Relaxed structures from a DFT study of these cases:
- a 2-atom Cu cluster on monolayer WS2
- a single Cu adatom on monolayer WS2
- a 3-atom Cu cluster on monolayer WS2
- a 4-atom Cu cluster on monolayer WS2
- a 5-atom Cu cluster on monolayer WS2
- a 6-atom Cu cluster on monolayer WS2

They can include metastable forms and reference structures, such as a clean host or a free molecule. Learned potentials proposed many of the starting structures, and made any amorphous part.

A slab (Cu3S32W16, net moment 1 μB), relaxed in rev-vdW-DF2:
51
Lattice="12.6932 0 0 6.3466 10.9926 0 0 0 21.6218" pbc="T T F"
S 1.588 0.92 1.994
S 4.759 0.914 1.987
S 7.931 0.914 1.986
S 11.106 0.92 1.988
S 3.168 3.659 1.985
S 6.345 3.663 1.984
S 9.525 3.663 1.988
S 12.698 3.667 1.991
S 4.761 6.412 1.979
S 7.935 6.411 1.983
S 11.116 6.415 2
S 14.269 6.408 2.009
S 6.348 9.163 1.991
S 9.524 9.161 1.992
S 12.688 9.161 1.981
S 15.864 9.163 1.983
W 3.177 0.001 3.568
W 9.518 -0.001 3.562
W 12.692 0.003 3.567
W 4.76 2.745 3.561
W 7.93 2.745 3.56
W 11.111 2.749 3.565
W 1.588 2.75 3.574
W 3.189 5.485 3.556
W 6.346 5.497 3.558
W 9.515 5.495 3.558
W 12.684 5.48 3.593
W 7.935 8.242 3.564
W 17.45 8.242 3.561
W 11.113 8.256 3.572
W 14.273 8.266 3.56
W 12.691 10.991 3.563
S 1.588 0.912 5.147
S 4.764 0.918 5.143
S 7.932 0.916 5.137
S 11.102 0.914 5.143
S 3.182 3.665 5.149
S 6.346 3.664 5.134
S 9.511 3.661 5.143
S 4.765 6.411 5.137
S 7.928 6.409 5.138
S 14.314 6.429 5.141
S 6.345 9.159 5.137
S 9.518 9.162 5.146
S 15.867 9.164 5.139
S 12.692 3.635 5.167
S 11.076 6.426 5.156
S 12.696 9.167 5.154
Cu 13.887 6.248 7.313
Cu 11.571 6.288 7.339
Cu 12.762 4.191 7.356

A slab (Cu3S32W16, net moment 0.9 μB), relaxed in PBEsol:
51
Lattice="12.5852 0 0 6.2926 10.8991 0 0 0 21.4378" pbc="T T F"
S 11.011 0.918 1.938
S 9.441 9.082 1.946
S 12.583 9.083 1.946
S 1.567 0.911 1.96
S 4.719 0.918 1.96
S 7.872 0.912 1.959
S 3.144 3.643 1.972
S 6.295 3.643 1.973
S 9.451 3.627 1.972
S 12.574 3.627 1.971
S 7.858 6.344 1.963
S 11.012 6.35 1.954
S 14.166 6.345 1.963
S 4.72 6.376 1.997
S 6.281 9.078 1.988
S 15.744 9.077 1.987
W 9.463 0.022 3.525
W 12.56 0.022 3.525
W 4.719 2.73 3.535
W 7.87 2.726 3.533
W 11.012 2.703 3.547
W 14.154 2.726 3.533
W 9.442 5.452 3.531
W 12.581 5.451 3.531
W 7.888 8.163 3.52
W 11.012 8.172 3.515
W 14.136 8.164 3.52
W 9.44 10.895 3.521
W 12.584 10.895 3.521
W 6.293 5.453 3.551
W 15.731 5.453 3.55
W 4.72 8.175 3.574
S 1.573 0.909 5.091
S 4.72 0.905 5.09
S 7.866 0.908 5.093
S 3.141 3.623 5.107
S 6.298 3.623 5.107
S 9.438 3.636 5.105
S 12.586 3.636 5.104
S 7.877 6.361 5.106
S 11.012 6.365 5.095
S 14.146 6.361 5.105
S 6.372 9.111 5.119
S 9.454 9.081 5.088
S 12.57 9.081 5.088
S 15.655 9.11 5.119
S 11.01 0.875 5.15
S 4.72 6.323 5.162
Cu 17.311 8.231 6.43
Cu 17.278 10.621 7.039
Cu 17.293 8.94 8.608

A slab (Cu3S32W16, net moment 0.9 μB), relaxed in rev-vdW-DF2:
51
Lattice="12.6932 0 0 6.3466 10.9926 0 0 0 21.6218" pbc="T T F"
S 1.581 0.919 1.984
S 4.76 0.925 1.985
S 7.939 0.92 1.984
S 11.106 0.926 1.957
S 3.171 3.673 1.995
S 6.349 3.673 1.996
S 9.531 3.659 1.995
S 12.683 3.659 1.994
S 4.76 6.428 2.014
S 7.927 6.398 1.984
S 11.106 6.405 1.979
S 14.286 6.399 1.984
S 6.337 9.158 2.005
S 9.523 9.161 1.97
S 12.691 9.161 1.97
S 15.877 9.157 2.004
W 7.957 8.232 3.55
W 11.107 8.243 3.548
W 14.257 8.233 3.55
W 9.546 0.023 3.555
W 12.665 0.024 3.555
W 7.937 2.75 3.565
W 11.107 2.726 3.576
W 14.276 2.75 3.565
W 4.76 2.753 3.567
W 6.348 5.501 3.58
W 9.523 5.499 3.563
W 12.69 5.498 3.563
W 15.866 5.5 3.58
W 4.761 8.245 3.597
W 9.521 10.988 3.554
W 12.693 10.988 3.554
S 1.585 0.916 5.132
S 4.76 0.913 5.131
S 7.934 0.916 5.133
S 3.168 3.656 5.148
S 6.351 3.656 5.148
S 9.52 3.666 5.145
S 12.694 3.666 5.145
S 7.944 6.415 5.146
S 11.107 6.419 5.136
S 14.269 6.415 5.145
S 6.42 9.184 5.149
S 9.533 9.158 5.129
S 12.68 9.158 5.129
S 15.794 9.184 5.149
S 11.105 0.884 5.19
S 4.76 6.385 5.195
Cu 17.458 8.315 6.537
Cu 17.438 10.757 7.157
Cu 17.447 9.05 8.734

A slab (Cu4S32W16), relaxed in r2SCAN+rVV10:
52
Lattice="12.6804 0 0 6.3402 10.9816 0 0 0 21.6" pbc="T T F"
S 1.583 0.918 1.982
S 4.751 0.911 1.999
S 7.928 0.915 2.003
S 11.103 0.911 2.004
S 3.172 3.663 1.989
S 6.339 3.661 1.996
S 9.515 3.662 2.001
S 12.68 3.667 1.992
S 4.759 6.406 1.995
S 7.926 6.414 1.999
S 11.087 6.406 1.993
S 14.263 6.409 1.993
S 6.349 9.152 2.03
S 9.504 9.152 2.027
S 12.683 9.153 1.995
S 15.851 9.153 1.997
W 14.263 2.748 3.544
W 0.018 0.018 3.566
W 3.151 0.019 3.56
W 4.751 2.745 3.556
W 7.924 2.746 3.559
W 11.101 2.745 3.561
W 6.341 5.488 3.557
W 9.506 5.49 3.561
W 12.674 5.494 3.554
W 15.847 5.491 3.553
W 7.926 8.215 3.596
W 11.111 8.227 3.558
W 14.265 8.237 3.558
W 17.419 8.227 3.562
W 12.679 10.978 3.561
W 15.852 10.978 3.564
S 1.589 0.935 5.134
S 4.751 0.917 5.122
S 7.926 0.917 5.121
S 11.102 0.917 5.127
S 3.167 3.663 5.113
S 6.337 3.656 5.121
S 9.513 3.656 5.123
S 12.685 3.667 5.118
S 4.749 6.4 5.124
S 7.925 6.385 5.138
S 11.098 6.404 5.13
S 14.264 6.404 5.115
S 9.55 9.148 5.149
S 12.688 9.151 5.124
S 15.843 9.15 5.126
S 6.306 9.146 5.151
Cu 1.588 0.268 7.283
Cu 7.996 7.081 7.266
Cu 6.816 9.155 7.293
Cu 9.089 9.177 7.302

A slab (Cu4S32W16), relaxed in r2SCAN+rVV10:
52
Lattice="12.6804 0 0 6.3402 10.9816 0 0 0 21.6" pbc="T T F"
S 1.582 0.915 2.002
S 4.755 0.915 2.002
S 7.93 0.909 1.992
S 11.094 0.908 1.99
S 3.169 3.662 1.999
S 6.337 3.667 1.992
S 9.511 3.661 2.014
S 12.687 3.661 1.996
S 4.756 6.409 2.005
S 7.92 6.409 1.99
S 11.099 6.411 1.996
S 14.269 6.407 2.006
S 9.508 9.149 2.002
S 6.342 9.152 2.004
S 12.681 9.15 1.999
S 15.854 9.151 2.005
W 9.515 0.002 3.564
W 12.673 -0.001 3.562
W 1.584 2.745 3.562
W 7.908 2.736 3.558
W 11.112 2.725 3.553
W 4.752 2.75 3.557
W 3.172 5.489 3.566
W 6.344 5.494 3.563
W 9.501 5.515 3.554
W 12.678 5.489 3.562
W 4.758 8.238 3.569
W 7.921 8.23 3.563
W 11.095 8.235 3.562
W 14.265 8.239 3.565
W 9.505 10.979 3.562
W 12.683 10.977 3.557
S 1.583 0.915 5.123
S 4.754 0.914 5.125
S 7.931 0.903 5.127
S 11.093 0.919 5.138
S 3.169 3.659 5.127
S 6.333 3.673 5.127
S 9.523 3.668 5.107
S 12.682 3.658 5.123
S 4.76 6.404 5.133
S 7.926 6.401 5.138
S 11.094 6.409 5.122
S 14.265 6.406 5.125
S 9.51 9.149 5.123
S 6.344 9.154 5.129
S 12.679 9.151 5.127
S 15.851 9.155 5.133
Cu 9.035 3.391 7.165
Cu 8.487 1.101 7.284
Cu 6.782 4.064 7.286
Cu 7.748 2.646 8.88

A slab (Cu4S32W16), relaxed in r2SCAN+rVV10:
52
Lattice="12.6804 0 0 6.3402 10.9816 0 0 0 21.6" pbc="T T F"
S 1.582 0.917 1.988
S 4.758 0.917 1.988
S 7.924 0.915 1.997
S 11.097 0.915 1.998
S 3.17 3.664 1.989
S 6.346 3.66 1.993
S 9.511 3.668 2
S 12.675 3.66 1.993
S 4.754 6.409 1.995
S 7.934 6.405 2.027
S 11.087 6.405 2.027
S 14.266 6.408 1.995
S 6.346 9.148 2
S 12.675 9.147 2
S 9.51 9.155 1.981
S 15.851 9.151 2.001
W 3.17 0.004 3.544
W 0.005 0 3.559
W 6.336 0 3.558
W 9.51 0.001 3.561
W 1.586 2.747 3.552
W 4.754 2.747 3.551
W 7.928 2.744 3.56
W 11.093 2.744 3.561
W 3.17 5.492 3.557
W 6.324 5.484 3.559
W 9.51 5.47 3.598
W 12.696 5.483 3.56
W 4.756 8.233 3.563
W 14.265 8.233 3.563
W 7.944 8.255 3.563
W 11.076 8.255 3.562
S 1.589 0.92 5.116
S 4.752 0.92 5.116
S 7.921 0.911 5.124
S 11.099 0.91 5.124
S 9.51 3.637 5.139
S 3.17 3.659 5.116
S 6.332 3.656 5.125
S 12.689 3.657 5.127
S 4.747 6.405 5.126
S 14.274 6.405 5.126
S 6.346 9.153 5.126
S 9.51 9.17 5.133
S 12.675 9.153 5.125
S 15.851 9.153 5.124
S 7.888 6.401 5.153
S 11.132 6.402 5.153
Cu 9.516 4.339 7.266
Cu 8.375 6.419 7.302
Cu 10.643 6.422 7.301
Cu 9.502 8.502 7.282

A slab (Cu4S32W16), relaxed in r2SCAN+rVV10:
52
Lattice="12.6804 0 0 6.3402 10.9816 0 0 0 21.6" pbc="T T F"
S 1.59 0.915 2.014
S 4.755 0.913 1.996
S 7.923 0.916 1.999
S 11.09 0.918 1.993
S 3.174 3.666 1.995
S 6.342 3.657 2.001
S 9.511 3.659 2.006
S 12.672 3.662 2
S 4.756 6.405 1.995
S 7.927 6.406 1.998
S 11.093 6.405 2
S 14.267 6.407 1.997
S 9.519 9.142 1.983
S 12.681 9.146 1.998
S 6.341 9.154 1.993
S 15.848 9.154 1.995
W 9.51 0.003 3.56
W 12.661 0.002 3.563
W 4.753 2.746 3.563
W 7.925 2.744 3.568
W 11.094 2.74 3.569
W 14.266 2.768 3.559
W 3.173 5.492 3.561
W 6.339 5.492 3.56
W 9.511 5.494 3.566
W 12.682 5.493 3.561
W 4.753 8.234 3.555
W 7.938 8.243 3.552
W 11.095 8.234 3.562
W 14.267 8.235 3.563
W 9.523 10.953 3.554
W 12.68 10.978 3.561
S 1.594 0.934 5.113
S 4.753 0.909 5.123
S 7.921 0.912 5.129
S 11.086 0.902 5.138
S 3.174 3.668 5.127
S 6.339 3.662 5.127
S 9.508 3.663 5.133
S 12.683 3.667 5.13
S 4.757 6.408 5.124
S 7.923 6.415 5.126
S 11.096 6.403 5.129
S 14.268 6.405 5.127
S 6.331 9.146 5.131
S 9.502 9.141 5.141
S 15.855 9.149 5.127
S 12.683 9.151 5.128
Cu 1.278 0.376 7.136
Cu 11.595 0.286 7.26
Cu 8.691 9.238 7.258
Cu 6.698 9.78 8.428

A slab (Cu4S32W16), relaxed in r2SCAN+rVV10:
52
Lattice="12.6804 0 0 6.3402 10.9816 0 0 0 21.6" pbc="T T F"
S 1.584 0.916 2.001
S 4.753 0.916 1.999
S 7.923 0.912 2.001
S 11.096 0.917 2.007
S 3.169 3.661 1.998
S 6.342 3.658 1.996
S 9.509 3.654 1.992
S 12.676 3.652 1.998
S 4.756 6.408 1.997
S 7.928 6.407 1.994
S 11.099 6.409 2.013
S 14.273 6.407 1.995
S 6.34 9.153 2
S 9.507 9.161 1.982
S 12.681 9.154 1.998
S 15.851 9.153 2.003
W 0.003 -0.001 3.566
W 3.167 -0.001 3.561
W 6.336 0 3.564
W 9.509 0.001 3.566
W 1.585 2.747 3.562
W 4.754 2.747 3.561
W 7.927 2.743 3.56
W 11.088 2.746 3.568
W 3.173 5.492 3.56
W 6.34 5.491 3.555
W 9.503 5.474 3.562
W 12.701 5.48 3.557
W 4.756 8.235 3.563
W 7.938 8.244 3.553
W 14.266 8.234 3.563
W 11.077 8.26 3.552
S 1.586 0.918 5.128
S 4.754 0.918 5.127
S 7.922 0.913 5.129
S 11.096 0.912 5.132
S 3.171 3.663 5.125
S 6.339 3.664 5.126
S 9.494 3.658 5.138
S 12.684 3.661 5.131
S 4.758 6.405 5.125
S 7.918 6.402 5.132
S 11.117 6.405 5.111
S 14.274 6.405 5.126
S 6.348 9.146 5.126
S 9.498 9.147 5.141
S 12.674 9.15 5.122
S 15.851 9.151 5.127
Cu 10.487 6.388 7.138
Cu 9.168 8.369 7.243
Cu 9.23 4.38 7.258
Cu 8.65 6.371 8.418

A slab (Cu4S32W16), relaxed in PBEsol:
52
Lattice="12.5852 0 0 6.2926 10.8991 0 0 0 21.4378" pbc="T T F"
S 1.57 0.91 1.954
S 4.723 0.909 1.953
S 7.864 0.909 1.965
S 11.014 0.909 1.965
S 3.146 3.637 1.955
S 6.3 3.634 1.961
S 9.439 3.645 1.974
S 12.578 3.634 1.961
S 4.72 6.36 1.963
S 7.879 6.356 2.001
S 10.999 6.356 2.001
S 14.158 6.36 1.963
S 6.3 9.077 1.969
S 9.439 9.084 1.952
S 12.578 9.077 1.969
S 15.732 9.082 1.968
W 0.005 0 3.53
W 3.146 0.005 3.516
W 6.288 0 3.529
W 9.439 0.001 3.531
W 1.574 2.727 3.522
W 4.718 2.727 3.521
W 7.868 2.723 3.534
W 11.01 2.723 3.534
W 6.278 5.442 3.534
W 12.6 5.442 3.534
W 3.146 5.45 3.528
W 4.72 8.172 3.535
W 7.884 8.193 3.54
W 10.993 8.193 3.54
W 14.158 8.172 3.535
W 9.439 5.43 3.582
S 1.577 0.914 5.091
S 4.715 0.915 5.091
S 7.862 0.902 5.1
S 11.016 0.902 5.1
S 3.146 3.631 5.091
S 6.283 3.628 5.102
S 9.439 3.605 5.121
S 12.595 3.628 5.103
S 4.71 6.357 5.102
S 7.824 6.356 5.136
S 11.054 6.356 5.136
S 14.168 6.357 5.102
S 6.297 9.085 5.103
S 9.439 9.106 5.113
S 12.581 9.085 5.102
S 15.732 9.085 5.1
Cu 9.442 4.304 7.23
Cu 9.435 8.451 7.25
Cu 8.303 6.376 7.272
Cu 10.573 6.378 7.272

A slab (Cu4S32W16), relaxed in rev-vdW-DF2:
52
Lattice="12.6932 0 0 6.3466 10.9926 0 0 0 21.6218" pbc="T T F"
S 1.584 0.917 1.979
S 4.762 0.917 1.979
S 7.932 0.917 1.989
S 11.108 0.917 1.989
S 3.173 3.668 1.979
S 6.353 3.664 1.984
S 9.52 3.674 1.991
S 12.687 3.663 1.984
S 4.759 6.414 1.985
S 7.944 6.411 2.018
S 11.096 6.411 2.018
S 14.281 6.414 1.985
S 6.353 9.156 1.991
S 9.52 9.164 1.97
S 12.687 9.156 1.991
S 15.867 9.161 1.992
W 3.173 0.002 3.549
W 0.004 0 3.562
W 6.342 0 3.562
W 9.52 0.001 3.565
W 1.588 2.75 3.554
W 4.758 2.75 3.554
W 7.937 2.747 3.564
W 11.103 2.748 3.564
W 3.173 5.497 3.56
W 6.332 5.489 3.563
W 9.52 5.474 3.604
W 12.708 5.489 3.563
W 4.76 8.242 3.566
W 14.28 8.242 3.566
W 7.954 8.264 3.568
W 11.086 8.264 3.568
S 1.591 0.921 5.132
S 4.756 0.921 5.132
S 7.929 0.911 5.141
S 11.111 0.911 5.141
S 3.173 3.663 5.133
S 6.338 3.66 5.142
S 12.702 3.66 5.142
S 4.752 6.411 5.141
S 14.288 6.411 5.141
S 6.352 9.162 5.141
S 12.688 9.162 5.141
S 15.867 9.162 5.14
S 9.52 3.642 5.159
S 7.897 6.411 5.166
S 11.143 6.411 5.166
S 9.52 9.179 5.153
Cu 9.521 4.321 7.35
Cu 8.369 6.429 7.357
Cu 10.67 6.429 7.357
Cu 9.518 8.54 7.37

A slab (Cu4S32W16), relaxed in PBEsol:
52
Lattice="12.5852 0 0 6.2926 10.8991 0 0 0 21.4378" pbc="T T F"
S 1.571 0.91 1.969
S 4.717 0.91 1.966
S 7.864 0.905 1.967
S 11.015 0.911 1.976
S 3.144 3.634 1.966
S 6.295 3.632 1.963
S 9.439 3.627 1.962
S 12.579 3.626 1.971
S 4.72 6.36 1.965
S 7.869 6.359 1.964
S 11.015 6.361 1.985
S 14.163 6.358 1.965
S 6.294 9.084 1.968
S 9.435 9.092 1.951
S 12.584 9.083 1.966
S 15.733 9.084 1.971
W 3.144 0.001 3.532
W 6.288 0 3.534
W 9.438 0.001 3.538
W 1.573 2.727 3.536
W 4.718 2.727 3.531
W 7.866 2.722 3.531
W 11.004 2.725 3.545
W 6.292 5.449 3.528
W 9.431 5.433 3.537
W 12.604 5.44 3.536
W 3.149 5.45 3.533
W 4.721 8.172 3.536
W 7.879 8.181 3.527
W 10.994 8.198 3.528
W 14.159 8.172 3.536
W 6.297 10.898 3.54
S 1.575 0.911 5.105
S 4.719 0.912 5.101
S 7.861 0.905 5.104
S 11.013 0.903 5.109
S 3.149 3.635 5.102
S 6.292 3.637 5.102
S 9.417 3.631 5.117
S 12.59 3.632 5.111
S 4.722 6.356 5.101
S 7.858 6.351 5.114
S 11.03 6.359 5.092
S 14.169 6.359 5.104
S 6.303 9.076 5.105
S 9.427 9.082 5.118
S 12.579 9.083 5.099
S 15.732 9.082 5.103
Cu 10.342 6.38 7.09
Cu 9.034 4.405 7.184
Cu 9.04 8.365 7.206
Cu 8.52 6.381 8.395

A slab (Cu4S32W16), relaxed in rev-vdW-DF2:
52
Lattice="12.6932 0 0 6.3466 10.9926 0 0 0 21.6218" pbc="T T F"
S 1.586 0.917 1.992
S 4.757 0.917 1.99
S 7.931 0.914 1.992
S 11.109 0.917 1.998
S 3.173 3.665 1.989
S 6.349 3.662 1.988
S 9.519 3.657 1.981
S 12.688 3.657 1.99
S 4.761 6.414 1.988
S 7.936 6.414 1.985
S 11.11 6.416 2.004
S 14.286 6.413 1.987
S 6.347 9.162 1.991
S 9.515 9.171 1.971
S 12.692 9.162 1.989
S 15.867 9.162 1.994
W 3.171 -0.001 3.564
W 6.342 0 3.567
W 9.519 0.001 3.569
W 1.587 2.75 3.566
W 7.935 2.747 3.564
W 11.099 2.749 3.572
W 4.759 2.751 3.564
W 3.177 5.497 3.565
W 6.346 5.496 3.56
W 9.512 5.477 3.564
W 12.714 5.486 3.563
W 4.761 8.243 3.567
W 14.28 8.242 3.566
W 7.947 8.253 3.557
W 11.087 8.269 3.557
W 6.351 10.992 3.57
S 1.588 0.919 5.144
S 4.759 0.919 5.143
S 7.929 0.914 5.145
S 11.107 0.913 5.148
S 3.175 3.666 5.142
S 6.346 3.669 5.144
S 12.697 3.663 5.148
S 4.763 6.412 5.141
S 7.929 6.407 5.147
S 11.125 6.411 5.124
S 14.288 6.413 5.143
S 6.355 9.155 5.143
S 12.686 9.16 5.139
S 15.866 9.16 5.143
S 9.502 3.664 5.154
S 9.507 9.158 5.157
Cu 10.495 6.416 7.18
Cu 9.206 4.39 7.322
Cu 9.202 8.449 7.336
Cu 8.65 6.416 8.5

A slab (Cu5S32W16, net moment 1 μB), relaxed in r2SCAN+rVV10:
53
Lattice="12.6804 0 0 6.3402 10.9816 0 0 0 21.6" pbc="T T F"
S 1.59 0.915 2.003
S 4.75 0.918 2.005
S 7.925 0.913 2.001
S 11.094 0.919 1.998
S 3.173 3.657 2.004
S 6.339 3.657 2
S 9.512 3.658 1.994
S 12.682 3.659 1.998
S 4.747 6.405 1.991
S 7.925 6.405 1.985
S 11.097 6.406 1.993
S 14.262 6.404 1.998
S 6.336 9.159 1.991
S 9.513 9.154 2
S 12.682 9.152 2
S 15.849 9.151 1.995
W 6.335 5.496 3.55
W 7.919 8.238 3.549
W 3.171 0.001 3.569
W 6.339 0.001 3.567
W 9.513 0 3.562
W 12.679 0.007 3.562
W 4.755 2.744 3.569
W 7.933 2.745 3.56
W 11.098 2.749 3.562
W 14.264 2.747 3.565
W 9.513 5.489 3.554
W 12.678 5.488 3.561
W 15.844 5.489 3.562
W 4.759 8.235 3.551
W 11.1 8.23 3.56
W 14.266 8.233 3.563
S 1.583 0.918 5.132
S 4.756 0.914 5.136
S 7.928 0.914 5.127
S 11.093 0.919 5.127
S 3.166 3.66 5.132
S 6.359 3.669 5.13
S 9.511 3.667 5.129
S 12.679 3.662 5.13
S 4.747 6.409 5.134
S 7.937 6.399 5.128
S 11.09 6.403 5.129
S 14.259 6.405 5.128
S 9.512 9.131 5.13
S 12.682 9.149 5.127
S 15.857 9.147 5.123
S 6.333 9.157 5.133
Cu 6.803 4.533 7.165
Cu 5.432 6.447 7.234
Cu 8.981 8.328 7.167
Cu 6.638 8.546 7.234
Cu 7.645 6.572 8

A slab (Cu5S32W16, net moment 1 μB), relaxed in r2SCAN+rVV10:
53
Lattice="12.6804 0 0 6.3402 10.9816 0 0 0 21.6" pbc="T T F"
S 1.585 0.917 1.999
S 4.757 0.918 2.002
S 7.924 0.916 2.004
S 11.094 0.917 2.001
S 3.172 3.66 2.003
S 6.339 3.657 2.002
S 9.51 3.658 1.995
S 12.682 3.657 2.001
S 4.753 6.405 2
S 7.917 6.398 1.996
S 11.104 6.401 1.994
S 14.269 6.406 2.001
S 6.336 9.154 1.989
S 9.512 9.162 1.996
S 12.683 9.153 1.996
S 15.849 9.152 2.001
W 9.514 5.491 3.549
W 7.922 8.238 3.545
W 11.097 8.233 3.55
W 0 -0.001 3.561
W 3.17 0.013 3.566
W 6.338 -0.001 3.566
W 9.51 0 3.564
W 1.587 2.745 3.565
W 4.754 2.746 3.568
W 7.925 2.747 3.566
W 11.095 2.747 3.564
W 3.172 5.489 3.565
W 6.329 5.484 3.566
W 12.69 5.485 3.563
W 4.756 8.236 3.561
W 14.264 8.236 3.564
S 1.581 0.916 5.13
S 4.758 0.916 5.133
S 7.926 0.915 5.128
S 11.096 0.914 5.127
S 3.17 3.661 5.132
S 6.34 3.658 5.133
S 9.511 3.67 5.125
S 12.682 3.656 5.128
S 4.753 6.409 5.13
S 7.915 6.398 5.123
S 11.104 6.401 5.126
S 14.27 6.407 5.128
S 6.345 9.149 5.117
S 12.673 9.146 5.126
S 9.512 9.164 5.123
S 15.851 9.151 5.126
Cu 8.172 6.66 7.242
Cu 9.415 8.813 7.242
Cu 10.634 6.674 7.267
Cu 7.357 8.565 8.37
Cu 9.358 7.411 9.076

A slab (Cu5S32W16, net moment 1 μB), relaxed in r2SCAN+rVV10:
53
Lattice="12.6804 0 0 6.3402 10.9816 0 0 0 21.6" pbc="T T F"
S 1.586 0.906 1.989
S 4.76 0.918 2.001
S 7.926 0.92 2.013
S 11.09 0.909 1.996
S 3.181 3.669 1.998
S 6.345 3.659 2.013
S 9.494 3.651 1.988
S 12.682 3.651 1.985
S 4.754 6.403 2.013
S 7.917 6.404 1.996
S 11.088 6.412 1.985
S 14.28 6.414 1.993
S 6.334 9.148 2.004
S 9.503 9.156 1.989
S 12.694 9.156 1.998
S 15.847 9.152 2.013
W 1.601 2.733 3.547
W 11.077 2.748 3.545
W 9.503 5.473 3.545
W 12.692 5.497 3.534
W 11.093 8.256 3.547
W 0.001 0.002 3.561
W 3.171 0.001 3.557
W 6.34 0.002 3.568
W 9.51 0.002 3.572
W 4.756 2.744 3.568
W 7.929 2.747 3.58
W 6.342 5.49 3.572
W 15.847 5.492 3.574
W 7.927 8.236 3.561
W 14.265 8.232 3.573
W 17.433 8.235 3.574
S 1.587 0.914 5.122
S 4.752 0.913 5.13
S 7.924 0.911 5.138
S 11.099 0.927 5.124
S 12.695 3.645 5.083
S 3.166 3.654 5.131
S 6.336 3.662 5.138
S 4.755 6.405 5.138
S 7.938 6.403 5.124
S 11.089 6.427 5.084
S 6.343 9.153 5.127
S 9.511 9.154 5.122
S 12.672 9.151 5.131
S 15.85 9.152 5.138
S 9.524 3.669 5.164
S 14.245 6.394 5.151
Cu 12.531 3.867 7.188
Cu 11.199 6.173 7.188
Cu 10.154 4.032 7.409
Cu 13.568 6.003 7.42
Cu 11.836 5.003 9

A slab (Cu5S32W16, net moment 1 μB), relaxed in PBEsol:
53
Lattice="12.5852 0 0 6.2926 10.8991 0 0 0 21.4378" pbc="T T F"
S 1.577 0.908 1.971
S 4.714 0.911 1.97
S 7.867 0.906 1.965
S 11.014 0.913 1.966
S 3.148 3.63 1.971
S 6.293 3.633 1.971
S 9.439 3.636 1.963
S 12.585 3.633 1.966
S 4.716 6.357 1.966
S 7.864 6.359 1.966
S 11.009 6.357 1.964
S 14.156 6.355 1.965
S 6.292 9.086 1.966
S 9.439 9.082 1.971
S 12.588 9.082 1.965
S 15.734 9.081 1.963
W 3.147 0.002 3.539
W 6.291 0.001 3.534
W 9.442 0 3.532
W 12.583 0.007 3.535
W 4.718 2.723 3.539
W 7.874 2.722 3.531
W 11.012 2.729 3.534
W 14.155 2.727 3.535
W 9.439 5.449 3.535
W 12.581 5.447 3.533
W 15.725 5.447 3.535
W 6.289 5.454 3.533
W 4.723 8.172 3.528
W 7.86 8.176 3.533
W 11.018 8.168 3.531
W 14.16 8.171 3.532
S 1.571 0.914 5.106
S 4.722 0.907 5.107
S 7.869 0.904 5.099
S 11.009 0.914 5.102
S 3.14 3.632 5.106
S 6.312 3.634 5.104
S 9.436 3.637 5.109
S 12.583 3.635 5.103
S 4.709 6.362 5.114
S 7.878 6.351 5.129
S 11.008 6.357 5.108
S 14.152 6.358 5.102
S 6.284 9.09 5.114
S 9.448 9.066 5.104
S 12.59 9.082 5.099
S 15.735 9.081 5.098
Cu 6.764 4.495 7.107
Cu 8.927 8.25 7.109
Cu 5.388 6.4 7.199
Cu 6.588 8.483 7.199
Cu 7.599 6.514 7.96

A slab (Cu5S32W16, net moment 1 μB), relaxed in rev-vdW-DF2:
53
Lattice="12.6932 0 0 6.3466 10.9926 0 0 0 21.6218" pbc="T T F"
S 1.59 0.915 1.994
S 4.756 0.918 1.996
S 7.934 0.914 1.992
S 11.107 0.917 1.989
S 3.176 3.662 1.994
S 6.347 3.66 1.99
S 9.519 3.666 1.985
S 12.696 3.664 1.987
S 4.751 6.411 1.983
S 7.935 6.411 1.981
S 11.105 6.412 1.985
S 14.278 6.41 1.989
S 6.343 9.169 1.983
S 9.523 9.163 1.99
S 12.695 9.161 1.992
S 15.866 9.161 1.986
W 3.174 0.001 3.571
W 6.345 0.001 3.57
W 9.523 0 3.567
W 12.692 0.007 3.566
W 4.76 2.748 3.571
W 7.94 2.748 3.565
W 14.278 2.75 3.567
W 11.108 2.752 3.561
W 6.341 5.5 3.555
W 9.523 5.495 3.563
W 12.69 5.494 3.563
W 15.86 5.494 3.566
W 4.764 8.242 3.555
W 7.928 8.248 3.555
W 11.111 8.239 3.564
W 14.281 8.242 3.566
S 1.586 0.92 5.147
S 7.936 0.915 5.144
S 11.104 0.923 5.143
S 3.169 3.663 5.147
S 6.364 3.672 5.145
S 9.523 3.667 5.145
S 12.69 3.665 5.143
S 4.752 6.416 5.148
S 7.941 6.408 5.146
S 11.105 6.41 5.146
S 14.273 6.411 5.143
S 9.521 9.142 5.145
S 6.34 9.165 5.148
S 12.696 9.158 5.144
S 15.873 9.156 5.139
S 4.761 0.916 5.151
Cu 6.787 4.52 7.232
Cu 8.999 8.354 7.233
Cu 5.4 6.463 7.301
Cu 6.622 8.581 7.301
Cu 7.648 6.578 8.078

A slab (Cu5S32W16, net moment 1 μB), relaxed in PBEsol:
53
Lattice="12.5852 0 0 6.2926 10.8991 0 0 0 21.4378" pbc="T T F"
S 1.572 0.909 1.968
S 4.722 0.91 1.97
S 7.864 0.909 1.973
S 11.012 0.909 1.97
S 3.147 3.632 1.97
S 6.292 3.63 1.97
S 9.437 3.631 1.965
S 12.587 3.63 1.969
S 4.719 6.358 1.968
S 7.858 6.351 1.966
S 11.021 6.353 1.964
S 14.162 6.358 1.969
S 6.287 9.085 1.959
S 9.441 9.093 1.966
S 12.586 9.085 1.965
S 15.731 9.082 1.97
W 3.147 0.011 3.539
W 6.291 -0.001 3.54
W 9.439 0 3.537
W 1.575 2.724 3.537
W 4.718 2.725 3.539
W 7.866 2.727 3.54
W 11.011 2.727 3.536
W 3.148 5.448 3.537
W 6.283 5.443 3.539
W 9.442 5.45 3.524
W 12.594 5.444 3.536
W 4.721 8.175 3.535
W 7.862 8.176 3.52
W 11.013 8.171 3.524
W 14.156 8.174 3.536
W 6.293 10.898 3.535
S 1.57 0.909 5.107
S 4.721 0.91 5.11
S 7.867 0.907 5.105
S 11.012 0.909 5.104
S 3.146 3.633 5.107
S 6.292 3.63 5.11
S 9.44 3.643 5.104
S 12.586 3.628 5.105
S 4.717 6.36 5.107
S 7.856 6.351 5.101
S 11.019 6.354 5.104
S 14.163 6.359 5.105
S 6.299 9.079 5.099
S 9.439 9.094 5.101
S 12.577 9.077 5.104
S 15.731 9.082 5.104
Cu 8.114 6.597 7.214
Cu 10.57 6.613 7.237
Cu 9.355 8.748 7.214
Cu 7.306 8.498 8.351
Cu 9.302 7.345 9.054
